Relaxed surfaces of La2Zr3Si4 (P21/c)

Miller indices refer to the conventional cell with roughly a = 7.6 Å, b = 7.5 Å, c = 7.3 Å, beta = 107.6°. A slab's termination, or an adsorbate's site, needn't be the most stable one. Unless it was free, the lattice is the bulk crystal's, which may come from another functional.

A (100) slab (8 La, 16 Si and 12 Zr atoms, net moment 2.1 μB), relaxed in r2SCAN:
36
Lattice="7.3051 0 0 0 7.521 0 0 0 28.6757" pbc="T T F"
Si 0.192 0.319 8.03
Si 3.845 3.441 8.03
La 1.276 5.005 8.426
La 4.929 6.276 8.426
Zr 2.38 1.4 9.102
Zr 6.033 2.36 9.102
Si 6.4 4.719 10.685
Si 2.747 6.562 10.685
Zr 0.004 0 10.817
Si 4.581 0.857 10.809
Si 0.929 2.904 10.809
Zr 3.656 3.76 10.817
Zr 1.257 5.094 12.5
Zr 4.909 6.188 12.5
La 2.4 1.259 12.994
La 6.052 2.501 12.994
Si 3.567 4.043 13.73
Si 7.22 7.239 13.73
Si 5.038 0.282 14.946
Si 1.385 3.478 14.946
La 6.205 5.02 15.681
La 2.553 6.262 15.681
Zr 0.043 1.333 16.175
Zr 3.696 2.427 16.175
Zr 4.949 0 17.858
Zr 1.296 3.761 17.858
Si 4.024 4.617 17.867
Si 0.371 6.664 17.867
Si 2.205 0.959 17.99
Si 5.858 2.802 17.99
Zr 6.225 5.161 19.573
Zr 2.572 6.121 19.573
La 0.024 1.245 20.25
La 3.676 2.516 20.25
Si 1.108 4.08 20.645
Si 4.76 7.202 20.645

A (001) slab (16 La, 32 Si and 24 Zr atoms, net moment 7.2 μB), relaxed in r2SCAN:
72
Lattice="7.521 0 0 0 15.0128 0 0 0 29.5141" pbc="T T F"
Zr 7.326 14.787 8.109
La 2.493 2.423 8.214
La 2.381 10.062 8.273
Si 4.706 0.391 8.741
Si 4.449 8.061 8.707
Si 0.399 12.179 8.778
Si 0.54 4.457 8.914
Zr 6.259 2.489 9.63
Zr 2.463 6.311 9.565
Zr 6.111 10.042 9.596
Zr 2.544 13.801 9.56
Si 0.95 0.878 10.392
Si 4.032 3.973 10.447
La 6.201 6.266 10.382
Si 0.94 8.452 10.419
Si 3.966 11.458 10.499
La 6.211 13.667 10.781
Zr 3.769 1.173 11.298
Zr 3.737 8.679 11.324
La 1.285 3.661 11.819
La 1.227 11.185 11.801
Si 3.513 5.841 12.075
Si 6.577 8.918 12.123
Si 3.456 13.328 12.14
Si 6.617 1.432 12.202
Zr 5.127 3.567 13.008
Zr 1.305 7.382 12.978
Zr 5.085 11.047 13.025
Zr 1.33 14.913 13.021
Si 2.87 2.016 13.88
Si 7.251 5.139 13.943
Si 2.819 9.505 13.888
Si 7.231 12.64 13.935
La 5.029 7.279 14.24
La 5.03 14.799 14.266
Zr 7.505 9.785 14.745
Zr 0.017 2.301 14.769
La 2.491 12.299 15.248
La 2.492 4.807 15.274
Si 4.702 2.581 15.626
Si 0.27 6.946 15.571
Si 4.651 10.07 15.634
Si 0.29 14.458 15.579
Zr 2.436 1.038 16.489
Zr 6.216 4.704 16.536
Zr 2.394 8.518 16.506
Zr 6.191 12.185 16.493
Si 0.904 10.653 17.312
Si 0.944 3.168 17.391
Si 4.008 6.245 17.439
Si 4.065 13.77 17.374
La 6.294 0.901 17.713
La 6.236 8.424 17.695
Zr 3.784 3.406 18.19
Zr 3.752 10.912 18.216
La 1.31 13.431 18.733
Si 3.555 0.628 19.015
Si 6.581 3.633 19.095
La 1.32 5.82 19.132
Si 3.489 8.113 19.067
Si 6.571 11.208 19.122
Zr 1.41 2.043 19.918
Zr 5.058 5.774 19.949
Zr 1.262 9.597 19.884
Zr 4.977 13.298 19.954
Si 6.981 7.628 20.6
Si 7.122 14.919 20.736
Si 3.072 4.024 20.807
Si 2.815 11.694 20.773
La 5.14 2.024 21.241
La 5.028 9.662 21.3
Zr 0.195 12.312 21.405

A (30-2) slab (20 La, 40 Si and 30 Zr atoms, net moment 10.5 μB), relaxed in r2SCAN:
90
Lattice="7.521 0 0 0 22.3479 0 0 0 26.1124" pbc="T T F"
Si 4.825 7.745 7.969
Si 6.457 18.919 7.969
Zr 5.192 10.489 8.052
Zr 6.09 21.663 8.052
La 2.437 0.582 8.184
La 1.323 11.756 8.184
La 6.2 5.039 8.331
La 5.081 16.213 8.331
Si 7.127 1.724 8.507
Zr 0.005 8.36 8.477
Si 4.155 12.898 8.507
Zr 3.756 19.534 8.477
Si 3.516 3.769 8.579
Si 0.244 14.942 8.579
Si 2.946 9.103 8.921
Si 0.814 20.277 8.921
Zr 2.595 6.34 8.96
Zr 1.165 17.513 8.96
Zr 5.038 2.049 10.198
Si 6.763 10.442 10.168
Zr 6.244 13.223 10.198
Si 4.518 21.616 10.168
La 1.248 3.297 10.537
La 2.512 14.471 10.537
Si 0.325 6.493 10.576
Si 3.435 17.667 10.576
Si 4.135 4.662 10.718
Si 7.147 15.836 10.718
Zr 3.778 11.166 10.753
Zr 7.503 22.34 10.753
La 5.087 7.91 10.957
La 6.194 19.084 10.957
Zr 1.394 9.045 11.226
Zr 2.366 20.218 11.226
Si 2.757 0.71 11.295
Si 1.004 11.884 11.295
Si 6.571 2.082 12.505
Zr 6.248 4.882 12.497
Si 4.711 13.256 12.505
Zr 5.033 16.056 12.497
La 2.526 6.067 12.843
La 1.234 17.241 12.843
Zr 3.761 2.813 13.056
Si 7.286 7.414 13.057
Si 3.525 9.386 13.055
Zr 0 13.987 13.056
Si 3.996 18.588 13.057
Si 0.235 20.56 13.055
La 6.287 10.733 13.27
La 4.995 21.907 13.27
Zr 1.273 0.743 13.615
Si 0.95 3.543 13.607
Zr 2.488 11.917 13.615
Si 2.81 14.717 13.607
Si 4.764 4.915 14.818
Si 6.517 16.089 14.818
Zr 5.155 7.755 14.886
Zr 6.127 18.929 14.886
La 1.327 8.889 15.156
La 2.434 20.063 15.156
Si 3.386 0.964 15.395
Zr 0.018 5.634 15.36
Si 0.374 12.137 15.395
Zr 3.743 16.808 15.36
Si 4.086 10.306 15.536
Si 7.196 21.48 15.536
La 6.273 2.329 15.575
La 5.009 13.503 15.575
Zr 2.483 3.577 15.915
Si 3.003 6.358 15.945
Zr 1.277 14.751 15.915
Si 0.758 17.532 15.945
Si 6.707 7.697 17.191
Zr 6.356 10.46 17.153
Si 4.575 18.87 17.191
Zr 4.926 21.634 17.153
Si 4.005 1.857 17.533
Si 7.277 13.031 17.533
Si 0.394 3.902 17.606
Zr 3.765 8.439 17.636
Si 3.366 15.076 17.606
Zr 7.516 19.613 17.636
La 1.321 0.586 17.782
La 2.44 11.76 17.782
La 5.084 5.043 17.929
La 6.198 16.217 17.929
Zr 1.431 6.31 18.06
Si 1.064 9.055 18.144
Zr 2.329 17.484 18.06
Si 2.696 20.229 18.144

A (20-1) slab (12 La, 24 Si and 18 Zr atoms, net moment 2.9 μB), relaxed in r2SCAN:
54
Lattice="7.521 0 0 0 14.1795 0 0 0 26.5591" pbc="T T F"
Zr 5.137 8.317 8.001
La 1.279 9.438 7.96
Si 4.043 10.704 8.08
Si 4.766 5.603 8.392
Zr 7.467 6.314 8.785
Si 2.898 7.098 9.105
La 6.185 3.009 9.161
Si 3.5 1.837 9.63
Zr 2.543 4.393 9.589
Zr 6.136 11.425 9.696
La 2.509 12.847 9.652
Si 7.106 13.949 9.884
Si 6.684 8.655 10.118
Zr 3.743 9.464 10.571
Si 0.966 10.313 10.911
Si 0.277 4.826 11.174
La 5.041 6.285 11.309
Zr 1.336 7.469 11.373
Zr 5.051 0.426 11.509
La 1.22 1.657 11.637
Si 4.103 3.062 11.593
Si 4.615 11.838 11.909
Zr 7.498 12.618 12.365
Si 2.786 13.44 12.761
Si 3.485 8.103 13.114
La 6.24 9.466 13.096
Zr 2.44 10.693 13.233
Zr 6.2 3.545 13.326
Si 7.245 6.134 13.445
La 2.479 4.772 13.463
Si 6.546 0.798 13.798
Zr 3.737 1.619 14.194
Si 0.855 2.4 14.65
La 4.981 12.58 14.922
Si 0.342 11.176 14.966
Zr 1.29 13.812 15.05
Zr 5.096 6.769 15.186
La 1.281 7.953 15.25
Si 4.037 9.411 15.385
Si 4.726 3.925 15.648
Zr 7.503 4.774 15.988
Si 2.923 5.583 16.442
Si 3.346 0.289 16.675
La 6.269 1.391 16.907
Zr 2.376 2.812 16.863
Si 7.26 12.401 16.93
Zr 6.304 9.845 16.97
La 2.425 11.229 17.398
Si 6.659 7.14 17.454
Zr 3.707 7.923 17.774
Si 1.005 8.635 18.167
Si 0.283 3.533 18.479
La 5.04 4.8 18.599
Zr 1.376 5.921 18.558
